Relaxed structures: As2PTe3

In As2PTe3, every As atom was replaced by Sb or Bi. Each began in the structure of As2PTe3, and the atoms and the lattice relaxed within its symmetry.

As2PTe3 (Cm), relaxed in r2SCAN+D3(BJ):
{"group": "Cm", "cell": {"a": 47.202, "b": 3.94, "c": 6.824, "beta": 96.9}, "sites": [["As", "2a", 0.0736, 0, 0.0889], ["As", "2a", 0.156, 0, 0.8144], ["As", "2a", 0.2368, 0.5, 0.0646], ["As", "2a", 0.2384, 0, 0.5817], ["As", "2a", 0.2647, 0.5, 0.4306], ["As", "2a", 0.3415, 0, 0.6843], ["As", "2a", 0.3571, 0.5, 0.2092], ["As", "2a", 0.4265, 0, 0.4123], ["P", "2a", 0.0634, 0.5, 0.5585], ["P", "2a", 0.1425, 0.5, 0.2858], ["P", "2a", 0.2608, 0, 0.9238], ["P", "2a", 0.4389, 0.5, 0.9431], ["Te", "2a", 0.0342, 0, 0.7029], ["Te", "2a", 0.0358, 0.5, 0.2155], ["Te", "2a", 0.1078, 0, 0.4421], ["Te", "2a", 0.1109, 0.5, 0.9445], ["Te", "2a", 0.1805, 0, 0.1856], ["Te", "2a", 0.1866, 0.5, 0.663], ["Te", "2a", 0.3107, 0.5, 0.8312], ["Te", "2a", 0.3171, 0, 0.316], ["Te", "2a", 0.3898, 0.5, 0.5628], ["Te", "2a", 0.3939, 0, 0.0533], ["Te", "2a", 0.4649, 0.5, 0.2888], ["Te", "2a", 0.4676, 0, 0.797]]}

Sb2PTe3 (Cm), relaxed in rVV10:
{"group": "Cm", "cell": {"a": 48.965, "b": 4.26, "c": 7.356, "beta": 97.82}, "sites": [["P", "2a", 0.0538, 0, 0.0435], ["P", "2a", 0.2402, 0.5, 0.0706], ["P", "2a", 0.3606, 0, 0.7141], ["P", "2a", 0.4424, 0, 0.4541], ["Sb", "2a", 0.0672, 0.5, 0.5735], ["Sb", "2a", 0.14, 0, 0.802], ["Sb", "2a", 0.1524, 0.5, 0.3141], ["Sb", "2a", 0.2329, 0, 0.5688], ["Sb", "2a", 0.2648, 0.5, 0.414], ["Sb", "2a", 0.2673, 0, 0.943], ["Sb", "2a", 0.3499, 0.5, 0.1912], ["Sb", "2a", 0.4323, 0.5, 0.9229], ["Te", "2a", 0.0267, 0.5, 0.1764], ["Te", "2a", 0.0285, 0, 0.7113], ["Te", "2a", 0.1007, 0.5, 0.9488], ["Te", "2a", 0.1047, 0, 0.4221], ["Te", "2a", 0.1811, 0.5, 0.6898], ["Te", "2a", 0.1854, 0, 0.1621], ["Te", "2a", 0.3184, 0, 0.3512], ["Te", "2a", 0.3238, 0.5, 0.8058], ["Te", "2a", 0.3926, 0, 0.0503], ["Te", "2a", 0.3947, 0.5, 0.567], ["Te", "2a", 0.4695, 0.5, 0.3233], ["Te", "2a", 0.47, 0, 0.7802]]}

Bi2PTe3 (Cm), relaxed in rVV10:
{"group": "Cm", "cell": {"a": 49.318, "b": 4.349, "c": 7.53, "beta": 98.45}, "sites": [["Bi", "2a", 0.0654, 0.5, 0.5652], ["Bi", "2a", 0.1398, 0, 0.8052], ["Bi", "2a", 0.1511, 0.5, 0.3117], ["Bi", "2a", 0.2317, 0, 0.574], ["Bi", "2a", 0.2663, 0.5, 0.4204], ["Bi", "2a", 0.2687, 0, 0.9508], ["Bi", "2a", 0.3527, 0.5, 0.1878], ["Bi", "2a", 0.4338, 0.5, 0.9283], ["P", "2a", 0.0537, 0, 0.0398], ["P", "2a", 0.2409, 0.5, 0.0751], ["P", "2a", 0.359, 0, 0.6969], ["P", "2a", 0.4421, 0, 0.4531], ["Te", "2a", 0.0268, 0.5, 0.1657], ["Te", "2a", 0.0277, 0, 0.7153], ["Te", "2a", 0.0996, 0.5, 0.9497], ["Te", "2a", 0.1035, 0, 0.4177], ["Te", "2a", 0.181, 0.5, 0.6929], ["Te", "2a", 0.1851, 0, 0.1629], ["Te", "2a", 0.3211, 0, 0.3624], ["Te", "2a", 0.3239, 0.5, 0.7986], ["Te", "2a", 0.3934, 0.5, 0.5717], ["Te", "2a", 0.3935, 0, 0.0484], ["Te", "2a", 0.4686, 0.5, 0.3336], ["Te", "2a", 0.4703, 0, 0.7726]]}

Sb2PTe3 (Cm), held on the lattice of As2PTe3, relaxed in r2SCAN+D3(BJ):
{"group": "Cm", "cell": {"a": 47.118, "b": 3.941, "c": 6.832, "beta": 97.09}, "sites": [["P", "2a", 0.0536, 0, 0.0382], ["P", "2a", 0.2427, 0.5, 0.0893], ["P", "2a", 0.3562, 0, 0.6978], ["P", "2a", 0.4313, 0, 0.4264], ["Sb", "2a", 0.0658, 0.5, 0.5503], ["Sb", "2a", 0.1383, 0, 0.8051], ["Sb", "2a", 0.1563, 0.5, 0.2954], ["Sb", "2a", 0.2317, 0, 0.5909], ["Sb", "2a", 0.2665, 0.5, 0.4438], ["Sb", "2a", 0.2711, 0, 0.9588], ["Sb", "2a", 0.3541, 0.5, 0.199], ["Sb", "2a", 0.4367, 0.5, 0.9279], ["Te", "2a", 0.0224, 0.5, 0.174], ["Te", "2a", 0.0269, 0, 0.6932], ["Te", "2a", 0.0963, 0.5, 0.9512], ["Te", "2a", 0.108, 0, 0.414], ["Te", "2a", 0.1808, 0.5, 0.6955], ["Te", "2a", 0.194, 0, 0.1662], ["Te", "2a", 0.3171, 0, 0.3469], ["Te", "2a", 0.3225, 0.5, 0.8088], ["Te", "2a", 0.3943, 0.5, 0.567], ["Te", "2a", 0.3951, 0, 0.0643], ["Te", "2a", 0.4664, 0.5, 0.324], ["Te", "2a", 0.4718, 0, 0.772]]}

Sb2PTe3 (Cm), held on the lattice of As2PTe3, relaxed in rVV10:
{"group": "Cm", "cell": {"a": 47.409, "b": 4.054, "c": 7.018, "beta": 97.32}, "sites": [["P", "2a", 0.0537, 0, 0.0411], ["P", "2a", 0.2411, 0.5, 0.0728], ["P", "2a", 0.3575, 0, 0.7182], ["P", "2a", 0.4353, 0, 0.4512], ["Sb", "2a", 0.0658, 0.5, 0.5564], ["Sb", "2a", 0.1393, 0, 0.7977], ["Sb", "2a", 0.1544, 0.5, 0.2992], ["Sb", "2a", 0.2315, 0, 0.576], ["Sb", "2a", 0.2657, 0.5, 0.4239], ["Sb", "2a", 0.2697, 0, 0.9443], ["Sb", "2a", 0.3527, 0.5, 0.2074], ["Sb", "2a", 0.4359, 0.5, 0.9404], ["Te", "2a", 0.0229, 0.5, 0.1732], ["Te", "2a", 0.0267, 0, 0.6968], ["Te", "2a", 0.0981, 0.5, 0.949], ["Te", "2a", 0.1061, 0, 0.4065], ["Te", "2a", 0.182, 0.5, 0.6903], ["Te", "2a", 0.1905, 0, 0.1521], ["Te", "2a", 0.317, 0, 0.357], ["Te", "2a", 0.3226, 0.5, 0.8108], ["Te", "2a", 0.3939, 0, 0.0658], ["Te", "2a", 0.3964, 0.5, 0.5668], ["Te", "2a", 0.4696, 0.5, 0.3259], ["Te", "2a", 0.4716, 0, 0.7772]]}
